Relaxed surfaces of Sc5Bi4Te (I4/m)

Miller indices refer to the conventional cell with roughly a = 9.5 Å, c = 6.0 Å. A slab's termination, or an adsorbate's site, needn't be the most stable one. Unless it was free, the lattice is the bulk crystal's, which may come from another functional.

A (001) slab with H added as an adsorbate (12 Bi, 1 H, 15 Sc and 3 Te atoms), relaxed in RPBE with the first 20 atoms held:
31
Lattice="9.5931 0 0 0 9.5931 0 0 0 20.9664" pbc="T T F"
Bi 6.721 0.97 6.01
Bi 0.97 2.872 6.01
Bi 8.623 6.721 6.01
Bi 2.872 8.623 6.01
Te 4.797 4.797 6.132
Sc 0 0 6.369
Sc 3.826 1.883 6.356
Sc 7.71 3.826 6.356
Sc 1.883 5.767 6.356
Sc 5.767 7.71 6.356
Te 0 0 9.233
Sc 6.711 0.967 9.233
Bi 3.834 1.919 9.233
Sc 0.967 2.882 9.233
Bi 7.674 3.834 9.233
Sc 4.797 4.797 9.233
Bi 1.919 5.759 9.233
Sc 8.626 6.711 9.233
Bi 5.759 7.674 9.233
Sc 2.882 8.626 9.233
Sc 7.693 3.829 12.116
Sc 1.879 5.749 12.119
Sc 5.771 7.714 12.116
Sc 0.015 9.588 12.101
Te 4.808 4.846 12.285
Bi 6.762 0.955 12.411
Sc 3.831 1.889 12.36
Bi 0.928 2.878 12.414
Bi 8.624 6.719 12.44
Bi 2.863 8.583 12.419
H 3.914 2.063 14.18

A (001) slab with OH added as an adsorbate (12 Bi, 1 H, 1 O, 15 Sc and 3 Te atoms), relaxed in RPBE with the first 20 atoms held:
32
Lattice="9.5931 0 0 0 9.5931 0 0 0 20.9664" pbc="T T F"
Bi 6.721 0.97 6.01
Bi 0.97 2.872 6.01
Bi 8.623 6.721 6.01
Bi 2.872 8.623 6.01
Te 4.797 4.797 6.132
Sc 0 0 6.369
Sc 3.826 1.883 6.356
Sc 7.71 3.826 6.356
Sc 1.883 5.767 6.356
Sc 5.767 7.71 6.356
Te 0 0 9.233
Sc 6.711 0.967 9.233
Bi 3.834 1.919 9.233
Sc 0.967 2.882 9.233
Bi 7.674 3.834 9.233
Sc 4.797 4.797 9.233
Bi 1.919 5.759 9.233
Sc 8.626 6.711 9.233
Bi 5.759 7.674 9.233
Sc 2.882 8.626 9.233
Sc 3.814 1.896 12.116
Sc 7.696 3.815 12.115
Sc 1.896 5.779 12.115
Sc 5.778 7.696 12.115
Te 4.796 4.796 12.33
Bi 6.677 0.975 12.406
Bi 0.975 2.915 12.405
Bi 8.617 6.678 12.405
Bi 2.915 8.618 12.405
Sc 9.592 0 12.872
O 9.59 0.001 14.719
H 9.528 0.031 15.679

A (001) slab (12 Bi, 15 Sc and 3 Te atoms), relaxed in RPBE with the first 20 atoms held:
30
Lattice="9.5931 0 0 0 9.5931 0 0 0 20.9664" pbc="T T F"
Bi 6.721 0.97 6.01
Bi 0.97 2.872 6.01
Bi 8.623 6.721 6.01
Bi 2.872 8.623 6.01
Te 4.797 4.797 6.132
Sc 0 0 6.369
Sc 3.826 1.883 6.356
Sc 7.71 3.826 6.356
Sc 1.883 5.767 6.356
Sc 5.767 7.71 6.356
Te 0 0 9.233
Sc 6.711 0.967 9.233
Bi 3.834 1.919 9.233
Sc 0.967 2.882 9.233
Bi 7.674 3.834 9.233
Sc 4.797 4.797 9.233
Bi 1.919 5.759 9.233
Sc 8.626 6.711 9.233
Bi 5.759 7.674 9.233
Sc 2.882 8.626 9.233
Sc 9.592 0 12.102
Sc 3.827 1.883 12.114
Sc 7.709 3.828 12.114
Sc 1.883 5.766 12.114
Sc 5.765 7.709 12.113
Te 4.796 4.796 12.339
Bi 6.718 0.972 12.468
Bi 0.971 2.875 12.467
Bi 8.621 6.719 12.467
Bi 2.874 8.622 12.467

A (310) slab with H added as an adsorbate (12 Bi, 1 H, 15 Sc and 3 Te atoms), relaxed in RPBE with the first 20 atoms held:
31
Lattice="6.0664 0 0 3.0332 15.168 0 0 0 20.9887" pbc="T T F"
Bi 6.066 3.052 6.018
Bi 3.033 6.066 6.044
Bi 6.066 9.115 6.028
Bi 6.066 15.142 5.967
Te 3.033 12.131 6.176
Sc 6.066 0.045 6.344
Sc 3.033 3.031 6.333
Sc 6.066 6.073 6.386
Sc 3.033 9.057 6.387
Sc 6.066 12.135 6.402
Bi 0 0.001 9.221
Sc 3.033 -0.001 9.19
Bi 3.033 3.038 9.223
Sc 6.066 3.033 9.231
Sc 3.033 6.067 9.244
Te 6.066 6.067 9.244
Bi 3.033 9.096 9.266
Sc 6.066 9.102 9.257
Sc 3.033 12.136 9.299
Bi 6.066 12.134 9.268
Sc 3.033 3.078 12.111
Sc 6.066 6.081 12.105
Te 3.033 0.015 12.245
Sc 3.033 9.101 12.159
Sc 6.066 12.11 12.156
Sc 6.066 0.009 12.342
Bi 6.066 3.083 12.411
Bi 3.033 6.072 12.433
Bi 6.066 9.096 12.454
Bi 3.033 12.113 12.477
H 6.066 0.066 14.167

A (310) slab with H added as an adsorbate (12 Bi, 1 H, 15 Sc and 3 Te atoms), relaxed in RPBE with the first 20 atoms held:
31
Lattice="6.0664 0 0 3.0332 15.168 0 0 0 20.9887" pbc="T T F"
Bi 6.066 3.052 6.018
Bi 3.033 6.066 6.044
Bi 6.066 9.115 6.028
Bi 6.066 15.142 5.967
Te 3.033 12.131 6.176
Sc 6.066 0.045 6.344
Sc 3.033 3.031 6.333
Sc 6.066 6.073 6.386
Sc 3.033 9.057 6.387
Sc 6.066 12.135 6.402
Bi 0 0.001 9.221
Sc 3.033 -0.001 9.19
Bi 3.033 3.038 9.223
Sc 6.066 3.033 9.231
Sc 3.033 6.067 9.244
Te 6.066 6.067 9.244
Bi 3.033 9.096 9.266
Sc 6.066 9.102 9.257
Sc 3.033 12.136 9.299
Bi 6.066 12.134 9.268
Sc 6.045 0.068 12.08
Sc 3.065 3.101 12.111
Sc 6.115 5.982 12.093
Sc 2.545 9.274 12.224
Sc 6.48 11.875 12.215
Te 3.062 0.003 12.282
Bi 5.623 8.905 12.289
Bi 3.029 6.113 12.423
Bi 3.408 12.299 12.358
Bi 6.092 3.018 12.488
H 7.522 10.575 13.292

A (310) slab with OH added as an adsorbate (12 Bi, 1 H, 1 O, 15 Sc and 3 Te atoms), relaxed in RPBE with the first 20 atoms held:
32
Lattice="6.0664 0 0 3.0332 15.168 0 0 0 20.9887" pbc="T T F"
Bi 6.066 3.052 6.018
Bi 3.033 6.066 6.044
Bi 6.066 9.115 6.028
Bi 6.066 15.142 5.967
Te 3.033 12.131 6.176
Sc 6.066 0.045 6.344
Sc 3.033 3.031 6.333
Sc 6.066 6.073 6.386
Sc 3.033 9.057 6.387
Sc 6.066 12.135 6.402
Bi 0 0.001 9.221
Sc 3.033 -0.001 9.19
Bi 3.033 3.038 9.223
Sc 6.066 3.033 9.231
Sc 3.033 6.067 9.244
Te 6.066 6.067 9.244
Bi 3.033 9.096 9.266
Sc 6.066 9.102 9.257
Sc 3.033 12.136 9.299
Bi 6.066 12.134 9.268
Sc 3.032 3.08 12.101
Sc 6.066 6.081 12.103
Sc 6.065 12.086 12.146
Te 3.034 0.001 12.216
Sc 3.033 9.084 12.154
Bi 6.066 3.091 12.386
Bi 3.033 6.066 12.441
Bi 6.066 9.085 12.462
Bi 3.032 12.089 12.452
Sc 0.002 0.007 12.65
O 6.06 0.036 14.501
H 5.994 0.055 15.461

A (310) slab (12 Bi, 15 Sc and 3 Te atoms), relaxed in RPBE with the first 20 atoms held:
30
Lattice="6.0664 0 0 3.0332 15.168 0 0 0 20.9887" pbc="T T F"
Bi 6.066 3.052 6.018
Bi 3.033 6.066 6.044
Bi 6.066 9.115 6.028
Bi 6.066 15.142 5.967
Te 3.033 12.131 6.176
Sc 6.066 0.045 6.344
Sc 3.033 3.031 6.333
Sc 6.066 6.073 6.386
Sc 3.033 9.057 6.387
Sc 6.066 12.135 6.402
Bi 0 0.001 9.221
Sc 3.033 -0.001 9.19
Bi 3.033 3.038 9.223
Sc 6.066 3.033 9.231
Sc 3.033 6.067 9.244
Te 6.066 6.067 9.244
Bi 3.033 9.096 9.266
Sc 6.066 9.102 9.257
Sc 3.033 12.136 9.299
Bi 6.066 12.134 9.268
Sc 3.041 3.057 12.103
Sc 6.076 6.042 12.108
Sc 6.073 12.074 12.146
Sc 3.039 15.153 12.088
Sc 3.042 9.09 12.158
Te 6.072 15.155 12.308
Bi 3.042 6.053 12.443
Bi 6.074 3 12.477
Bi 6.075 9.065 12.469
Bi 3.04 12.147 12.536

A (001) slab with N added as an adsorbate (12 Bi, 1 N, 15 Sc and 3 Te atoms), relaxed in RPBE with the first 20 atoms held:
31
Lattice="9.5931 0 0 0 9.5931 0 0 0 20.9664" pbc="T T F"
Bi 6.721 0.97 6.01
Bi 0.97 2.872 6.01
Bi 8.623 6.721 6.01
Bi 2.872 8.623 6.01
Te 4.797 4.797 6.132
Sc 0 0 6.369
Sc 3.826 1.883 6.356
Sc 7.71 3.826 6.356
Sc 1.883 5.767 6.356
Sc 5.767 7.71 6.356
Te 0 0 9.233
Sc 6.711 0.967 9.233
Bi 3.834 1.919 9.233
Sc 0.967 2.882 9.233
Bi 7.674 3.834 9.233
Sc 4.797 4.797 9.233
Bi 1.919 5.759 9.233
Sc 8.626 6.711 9.233
Bi 5.759 7.674 9.233
Sc 2.882 8.626 9.233
Sc 9.385 0.35 12.066
Sc 3.636 1.72 12.107
Sc 2.085 5.614 12.086
Sc 7.621 4.257 12.247
Te 4.669 4.512 12.245
Sc 5.945 7.442 12.246
Bi 6.566 0.984 12.415
Bi 2.804 8.531 12.401
Bi 0.883 2.98 12.52
Bi 9.167 7.061 12.587
N 7.142 6.045 12.943

A (001) slab with N added as an adsorbate (12 Bi, 1 N, 15 Sc and 3 Te atoms), relaxed in RPBE with the first 20 atoms held:
31
Lattice="9.5931 0 0 0 9.5931 0 0 0 20.9664" pbc="T T F"
Bi 6.721 0.97 6.01
Bi 0.97 2.872 6.01
Bi 8.623 6.721 6.01
Bi 2.872 8.623 6.01
Te 4.797 4.797 6.132
Sc 0 0 6.369
Sc 3.826 1.883 6.356
Sc 7.71 3.826 6.356
Sc 1.883 5.767 6.356
Sc 5.767 7.71 6.356
Te 0 0 9.233
Sc 6.711 0.967 9.233
Bi 3.834 1.919 9.233
Sc 0.967 2.882 9.233
Bi 7.674 3.834 9.233
Sc 4.797 4.797 9.233
Bi 1.919 5.759 9.233
Sc 8.626 6.711 9.233
Bi 5.759 7.674 9.233
Sc 2.882 8.626 9.233
Sc 0 0 12.075
Sc 4.048 1.86 12.106
Sc 5.545 7.734 12.106
Sc 7.967 3.936 12.214
Sc 1.626 5.657 12.214
Te 4.797 4.797 12.292
Bi 1.188 2.627 12.445
Bi 8.405 6.966 12.445
Bi 6.792 0.955 12.454
Bi 2.801 8.639 12.454
N 0 4.797 12.952

A (310) slab with N added as an adsorbate (12 Bi, 1 N, 15 Sc and 3 Te atoms), relaxed in RPBE with the first 20 atoms held:
31
Lattice="6.0664 0 0 3.0332 15.168 0 0 0 20.9887" pbc="T T F"
Bi 6.066 3.052 6.018
Bi 3.033 6.066 6.044
Bi 6.066 9.115 6.028
Bi 6.066 15.142 5.967
Te 3.033 12.131 6.176
Sc 6.066 0.045 6.344
Sc 3.033 3.031 6.333
Sc 6.066 6.073 6.386
Sc 3.033 9.057 6.387
Sc 6.066 12.135 6.402
Bi 0 0.001 9.221
Sc 3.033 -0.001 9.19
Bi 3.033 3.038 9.223
Sc 6.066 3.033 9.231
Sc 3.033 6.067 9.244
Te 6.066 6.067 9.244
Bi 3.033 9.096 9.266
Sc 6.066 9.102 9.257
Sc 3.033 12.136 9.299
Bi 6.066 12.134 9.268
Sc 5.897 6.242 12.091
Sc 6.019 12.071 12.148
Sc 5.761 0.046 12.217
Sc 3.725 2.774 12.236
Sc 2.987 9.084 12.163
Te 5.761 15.009 12.212
Bi 0.698 3.379 12.449
Bi 2.953 6.012 12.404
Bi 6.02 9.125 12.502
Bi 2.966 12.092 12.504
N 5.205 1.75 12.983

A (310) slab with N added as an adsorbate (12 Bi, 1 N, 15 Sc and 3 Te atoms), relaxed in RPBE with the first 20 atoms held:
31
Lattice="6.0664 0 0 3.0332 15.168 0 0 0 20.9887" pbc="T T F"
Bi 6.066 3.052 6.018
Bi 3.033 6.066 6.044
Bi 6.066 9.115 6.028
Bi 6.066 15.142 5.967
Te 3.033 12.131 6.176
Sc 6.066 0.045 6.344
Sc 3.033 3.031 6.333
Sc 6.066 6.073 6.386
Sc 3.033 9.057 6.387
Sc 6.066 12.135 6.402
Bi 0 0.001 9.221
Sc 3.033 -0.001 9.19
Bi 3.033 3.038 9.223
Sc 6.066 3.033 9.231
Sc 3.033 6.067 9.244
Te 6.066 6.067 9.244
Bi 3.033 9.096 9.266
Sc 6.066 9.102 9.257
Sc 3.033 12.136 9.299
Bi 6.066 12.134 9.268
Sc 2.897 3.208 12.102
Sc 6.015 6.005 12.111
Sc 2.985 9.05 12.157
Sc 5.591 12.124 12.246
Sc 3.53 14.879 12.193
Te 3.554 0.328 12.302
Bi 5.983 2.937 12.406
Bi 5.993 8.994 12.446
Bi 2.592 11.993 12.428
Bi 2.98 6.087 12.477
N 5.156 13.986 12.855

A (100) slab (24 Bi, 30 Sc and 6 Te atoms), relaxed in r2SCAN+rVV10:
60
Lattice="5.9581 0 0 0 18.8421 0 0 0 29.0316" pbc="T T F"
Te 2.979 18.679 7.371
Sc 0 18.493 7.79
Bi 0 6.568 8.159
Bi 0 15.757 8.258
Sc 2.979 6.342 8.597
Sc 2.979 16.004 8.621
Bi 2.979 3.614 9.218
Bi 2.979 13.145 9.227
Sc 0 3.931 9.486
Sc 0 13.164 9.612
Bi 0 10.32 10.058
Sc 2.979 0.863 10.216
Bi 0 1.004 10.283
Sc 2.979 10.518 10.471
Sc 0 7.572 11.062
Bi 2.979 7.576 11.168
Sc 0 16.953 11.196
Bi 2.979 16.929 11.309
Sc 2.979 4.711 12.138
Te 0 4.727 12.201
Sc 2.979 14.103 12.182
Te 0 14.165 12.262
Bi 2.979 1.88 13.049
Sc 0 11.249 13.001
Sc 0 1.875 13.165
Bi 2.979 11.334 13.217
Sc 2.979 8.45 13.985
Bi 0 8.46 13.985
Bi 0 17.901 14.055
Sc 2.979 17.9 14.059
Sc 0 5.652 14.973
Bi 2.979 5.652 14.977
Sc 0 15.103 15.046
Bi 2.979 15.093 15.047
Bi 0 12.219 15.814
Sc 2.979 2.836 15.866
Bi 0 2.83 15.982
Sc 2.979 12.304 16.031
Sc 0 9.449 16.849
Te 2.979 9.388 16.769
Te 2.979 18.826 16.831
Sc 0 0 16.894
Bi 0 6.624 17.723
Sc 2.979 6.599 17.836
Bi 0 15.977 17.864
Sc 2.979 15.98 17.97
Sc 0 13.035 18.561
Bi 2.979 3.707 18.749
Sc 0 3.848 18.816
Bi 2.979 13.232 18.973
Sc 2.979 10.388 19.42
Sc 2.979 0.78 19.545
Bi 0 1.097 19.813
Bi 0 10.408 19.804
Sc 0 7.549 20.411
Sc 0 17.211 20.435
Bi 2.979 7.796 20.773
Bi 2.979 16.984 20.873
Sc 2.979 5.059 21.242
Te 0 4.873 21.661

A (100) slab (12 Bi, 15 Sc and 3 Te atoms), relaxed in r2SCAN+rVV10 with the first 10 atoms held:
30
Lattice="5.9581 0 0 0 9.4211 0 0 0 28.0892" pbc="T T F"
Te 0 4.711 12.161
Sc 2.979 4.711 12.161
Sc 0 1.871 13.11
Bi 2.979 1.89 13.103
Sc 2.979 8.471 14.031
Bi 0 8.479 14.051
Sc 0 5.66 15
Bi 2.979 5.653 14.981
Bi 0 2.821 15.929
Sc 2.979 2.84 15.921
Te 2.979 9.312 7.361
Sc 0 9.125 7.745
Bi 0 6.388 8.206
Sc 2.979 6.617 8.591
Bi 2.979 3.746 9.182
Sc 0 3.81 9.506
Sc 2.979 0.979 10.199
Bi 0 0.958 10.283
Sc 0 7.524 11.189
Bi 2.979 7.557 11.27
Te 2.979 9.388 16.819
Sc 0 0.017 16.874
Bi 0 6.597 17.814
Sc 2.979 6.536 17.958
Sc 0 3.73 18.61
Bi 2.979 3.756 18.914
Sc 2.979 0.872 19.518
Bi 0 1.109 19.808
Sc 0 7.801 20.411
Bi 2.979 7.592 20.823

A (112) slab (16 Bi, 20 Sc and 4 Te atoms), relaxed in r2SCAN+rVV10:
40
Lattice="7.2975 0 0 0 13.3234 0 0 0 26.3098" pbc="T T F"
Bi 5.061 11.701 7.777
Sc 4.221 1.016 7.896
Bi 6.349 2.696 8.351
Sc 6.342 9.389 8.936
Te 0.039 6.695 8.991
Sc 7.218 13.213 9.293
Bi 1.454 10.663 9.469
Sc 1.122 4.103 9.872
Bi 2.393 1.362 10.084
Sc 2.268 7.941 10.416
Bi 3.672 5.369 10.528
Sc 3.787 11.999 10.591
Sc 4.891 2.716 11.069
Bi 4.799 9.302 11.332
Sc 6.072 6.655 11.694
Te 6.099 0.025 11.911
Sc 0.05 10.638 12.262
Bi 7.211 3.986 12.472
Sc 1.245 1.35 12.943
Bi 1.137 7.973 13.043
Bi 2.512 12.012 13.267
Sc 2.404 5.312 13.367
Bi 3.735 2.676 13.838
Sc 3.599 9.347 14.048
Te 4.847 6.637 14.399
Sc 4.874 0.007 14.616
Bi 6.148 10.683 14.977
Sc 6.055 3.945 15.241
Sc 7.159 7.986 15.719
Bi 7.275 1.292 15.782
Sc 1.381 12.044 15.894
Bi 1.256 5.3 16.225
Sc 2.527 2.558 16.438
Bi 2.196 9.322 16.841
Sc 3.728 6.772 17.017
Te 3.61 13.29 17.319
Sc 4.605 10.596 17.374
Bi 4.597 3.965 17.959
Sc 6.725 5.646 18.414
Bi 5.886 8.284 18.533

A (110) slab (8 Bi, 10 Sc and 2 Te atoms), relaxed in r2SCAN+rVV10 with the first 8 atoms held:
20
Lattice="5.9581 0 0 2.979 6.6617 0 0 0 26.8953" pbc="T T F"
Sc 5.958 3.982 11.447
Bi 2.979 4.001 11.456
Sc 0 0 12.784
Te 2.979 0 12.784
Sc 2.979 2.679 14.12
Bi 5.958 2.661 14.112
Bi 2.979 5.334 15.444
Sc 5.958 5.325 15.463
Bi 2.979 2.687 7.231
Sc 5.958 2.852 7.705
Bi 5.958 5.463 8.686
Sc 2.979 5.173 8.861
Sc 2.979 1.401 9.987
Bi 5.958 1.273 10.105
Sc 5.958 1.288 16.82
Bi 2.979 1.39 16.791
Sc 2.979 4.138 18.003
Bi 5.958 3.827 18.273
Sc 5.958 6.459 19.122
Te 2.979 6.597 19.564

A (310) slab with Sc2Te4 beyond the crystal's formula (32 Bi, 42 Sc and 12 Te atoms), relaxed in r2SCAN+rVV10:
86
Lattice="11.9161 0 0 2.979 14.896 0 0 0 29.8016" pbc="T T F"
Te 3.18 11.523 7.466
Te 10.441 13.698 7.822
Sc 13.108 13.141 8.173
Bi 2.921 2.98 10.19
Bi 8.88 3.054 10.194
Bi 9.015 8.968 10.203
Sc 9.209 12.098 10.181
Bi 14.697 14.873 10.15
Te 11.922 5.918 10.327
Bi 3.053 8.781 10.274
Sc 3.268 11.731 10.315
Bi 6.182 11.95 10.262
Bi 5.693 0.179 10.424
Te 5.977 6.012 10.355
Sc 8.611 0.093 10.478
Sc 11.861 2.938 10.604
Sc 11.978 8.87 10.632
Bi 12.136 11.811 10.592
Sc 5.775 14.893 10.618
Sc 5.909 3.07 10.668
Sc 2.991 5.902 10.699
Sc 8.951 6.015 10.67
Sc 6.048 8.996 10.652
Sc 2.939 2.989 13.273
Sc 8.899 2.998 13.279
Sc 11.927 5.938 13.339
Sc 3.046 8.93 13.318
Sc 8.992 8.961 13.304
Bi 8.966 11.937 13.268
Sc 14.816 14.843 13.252
Sc 5.908 0.002 13.365
Te 8.883 0.002 13.431
Sc 5.976 5.981 13.367
Bi 3.006 11.9 13.405
Sc 5.978 11.913 13.353
Te 2.903 0.004 13.48
Bi 11.876 2.939 13.462
Bi 5.925 3 13.52
Bi 8.953 5.973 13.531
Bi 6.021 8.949 13.538
Bi 11.97 8.913 13.494
Sc 11.937 11.897 13.526
Bi 2.995 5.952 13.551
Bi 5.905 0.025 16.308
Bi 2.963 2.986 16.251
Bi 8.921 2.965 16.271
Bi 11.949 5.938 16.282
Bi 5.998 5.998 16.34
Te 3.055 8.934 16.322
Sc 8.916 11.936 16.275
Bi 14.833 14.885 16.263
Sc 11.899 2.957 16.434
Te 8.991 8.935 16.371
Sc 11.966 8.936 16.437
Sc 2.959 11.921 16.449
Bi 5.932 11.934 16.397
Sc 2.912 0.007 16.484
Sc 5.947 3 16.463
Sc 3.019 5.949 16.529
Sc 8.975 5.94 16.523
Sc 6.037 8.991 16.55
Bi 11.887 11.897 16.533
Sc 11.862 14.873 16.498
Sc 8.923 2.922 19.132
Sc 2.967 3.035 19.103
Sc 11.965 5.868 19.134
Sc 5.897 0.067 19.17
Sc 6.013 6 19.197
Sc 3.162 8.94 19.183
Bi 8.718 12.023 19.21
Sc 14.806 14.838 19.15
Sc 9.263 8.844 19.324
Te 11.897 2.926 19.447
Bi 12.181 8.759 19.377
Bi 2.905 0.157 19.528
Te 5.952 3.019 19.475
Bi 2.755 11.883 19.54
Sc 5.669 12.102 19.486
Bi 8.994 5.883 19.607
Bi 3.037 5.958 19.612
Sc 11.644 11.735 19.621
Bi 11.838 14.865 19.598
Bi 6.156 8.96 19.651
Sc 7.745 10.693 21.629
Te 10.412 10.135 21.98
Te 5.757 12.31 22.336

A (310) slab with Sc2Te4 beyond the crystal's formula (32 Bi, 42 Sc and 12 Te atoms), relaxed in r2SCAN+rVV10:
86
Lattice="11.9161 0 0 2.979 14.896 0 0 0 29.796" pbc="T T F"
Te 6.447 14.745 7.292
Te 11.509 14.7 7.352
Sc 6.002 0.557 7.878
Sc 5.966 14.869 10.063
Sc 11.926 14.852 10.14
Bi 0.005 0.004 10.25
Bi 3.01 3.014 10.219
Bi 8.903 2.998 10.235
Bi 5.96 5.996 10.22
Bi 11.914 5.957 10.199
Bi 5.967 11.829 10.181
Bi 11.915 11.817 10.24
Te 2.978 8.934 10.336
Te 8.941 8.916 10.348
Sc 11.916 2.962 10.578
Sc 2.976 5.924 10.629
Sc 8.94 5.909 10.64
Sc 8.944 11.883 10.633
Sc 2.981 11.954 10.606
Bi 5.962 0.016 10.651
Sc 5.954 8.937 10.665
Sc 11.922 8.909 10.679
Sc 5.956 3.083 10.755
Bi 2.984 0.006 13.228
Sc 5.956 11.937 13.23
Sc 8.94 2.944 13.299
Sc 2.973 2.954 13.281
Sc 5.958 5.981 13.304
Sc 11.915 5.963 13.276
Sc 2.978 8.941 13.338
Sc 11.92 11.936 13.293
Bi 8.939 0 13.367
Sc 8.94 8.935 13.352
Sc 14.888 14.881 13.353
Te 11.914 2.976 13.458
Bi 2.977 5.948 13.489
Bi 8.938 5.942 13.499
Bi 5.959 8.947 13.516
Bi 11.918 8.939 13.535
Bi 2.979 11.915 13.49
Bi 8.94 11.913 13.513
Te 5.958 2.992 13.58
Sc 8.951 14.89 13.596
Sc 2.965 0.006 16.2
Te 5.958 11.904 16.216
Bi 2.976 2.983 16.283
Bi 8.937 2.981 16.306
Bi 5.958 5.949 16.28
Bi 11.915 5.957 16.261
Bi 8.939 8.948 16.307
Bi 2.978 8.954 16.297
Te 11.918 11.92 16.338
Sc 8.944 0.015 16.443
Bi 11.915 0 16.429
Sc 2.976 5.961 16.444
Sc 11.912 2.96 16.503
Sc 8.938 5.955 16.458
Sc 5.958 8.915 16.492
Sc 11.917 8.933 16.52
Sc 8.943 11.942 16.515
Sc 2.976 11.952 16.497
Sc 5.96 2.959 16.566
Bi 8.932 14.89 16.568
Sc 5.96 11.813 19.041
Sc 5.962 5.959 19.131
Sc 11.911 5.987 19.117
Bi 5.954 14.88 19.144
Sc 8.935 2.942 19.19
Sc 2.973 3.013 19.163
Sc 2.977 8.987 19.156
Sc 8.94 8.972 19.167
Sc 11.917 11.934 19.218
Te 2.975 5.98 19.448
Te 8.939 5.962 19.46
Bi 11.911 14.892 19.546
Bi 5.949 3.067 19.615
Bi 11.917 3.079 19.556
Bi 5.956 8.9 19.576
Bi 11.918 8.939 19.597
Bi 3.013 11.898 19.561
Bi 8.906 11.882 19.577
Sc 5.95 0.027 19.733
Sc 11.906 0.044 19.656
Sc 5.914 14.339 21.918
Te 0.407 0.196 22.444
Te 5.469 0.151 22.504

A (310) slab with Te2 beyond the crystal's formula (16 Bi, 20 Sc and 6 Te atoms), relaxed in r2SCAN+rVV10:
42
Lattice="5.9581 0 0 2.979 14.896 0 0 0 29.796" pbc="T T F"
Te 8.018 13.744 8.305
Bi 2.897 2.987 10.226
Bi 5.831 6.076 10.155
Te 2.815 8.943 10.347
Bi 5.652 11.841 10.318
Bi 0.431 0.272 10.434
Sc 6.351 14.811 10.423
Sc 2.691 11.941 10.522
Sc 5.824 3.229 10.641
Sc 2.853 5.936 10.627
Sc 5.797 8.97 10.709
Sc 2.85 2.975 13.296
Sc 5.823 5.976 13.267
Sc 5.811 11.911 13.305
Bi 2.821 0.001 13.365
Sc 2.815 8.938 13.35
Sc 8.755 14.835 13.445
Te 5.826 2.974 13.487
Bi 2.842 5.954 13.484
Bi 2.829 11.901 13.48
Bi 5.799 8.937 13.555
Bi 5.799 5.959 16.241
Bi 2.829 2.995 16.316
Bi 2.842 8.942 16.312
Te 5.826 11.922 16.309
Bi 5.8 -0.001 16.431
Sc 2.797 0.061 16.351
Sc 2.815 5.958 16.446
Sc 5.811 2.985 16.491
Sc 5.823 8.92 16.529
Sc 2.85 11.921 16.5
Sc 5.797 5.926 19.087
Sc 2.853 8.96 19.169
Sc 5.824 11.667 19.155
Sc 2.691 2.955 19.274
Sc 0.393 0.085 19.373
Te 2.815 5.953 19.449
Bi 6.389 14.624 19.362
Bi 5.652 3.055 19.478
Bi 5.831 8.82 19.641
Bi 2.897 11.909 19.57
Te 2.06 1.152 21.491

A (310) slab (16 Bi, 20 Sc and 4 Te atoms), relaxed in r2SCAN+rVV10:
40
Lattice="5.9581 0 0 2.979 14.896 0 0 0 23.8679" pbc="T T F"
Bi 5.958 8.957 7.228
Bi 5.958 14.87 7.233
Bi 5.958 3 7.258
Bi 2.979 5.952 7.267
Te 2.979 11.923 7.367
Sc 5.958 0.055 7.679
Sc 2.979 2.972 7.66
Sc 5.958 5.967 7.676
Sc 2.979 8.892 7.667
Sc 5.958 11.919 7.708
Sc 2.979 0.005 10.314
Sc 5.958 2.969 10.33
Sc 2.979 5.953 10.326
Sc 5.958 8.949 10.311
Sc 2.979 11.925 10.367
Bi 2.979 2.985 10.543
Te 5.958 5.962 10.534
Bi 2.979 8.933 10.527
Bi 0 -0.001 10.551
Bi 5.958 11.922 10.563
Bi 5.958 2.974 13.325
Bi 2.979 5.959 13.317
Bi 5.958 8.933 13.305
Bi 2.979 11.922 13.341
Te 5.958 14.893 13.334
Sc 5.958 0.006 13.542
Sc 2.979 2.989 13.538
Sc 2.979 8.929 13.501
Sc 5.958 5.953 13.554
Sc 5.958 11.905 13.557
Sc 5.958 2.986 16.208
Sc 2.979 5.904 16.189
Sc 5.958 8.935 16.16
Sc 2.979 11.962 16.201
Sc 5.958 14.887 16.192
Te 2.979 8.931 16.501
Bi 5.958 0.007 16.601
Bi 2.979 2.958 16.61
Bi 5.958 5.985 16.635
Bi 5.958 11.897 16.639
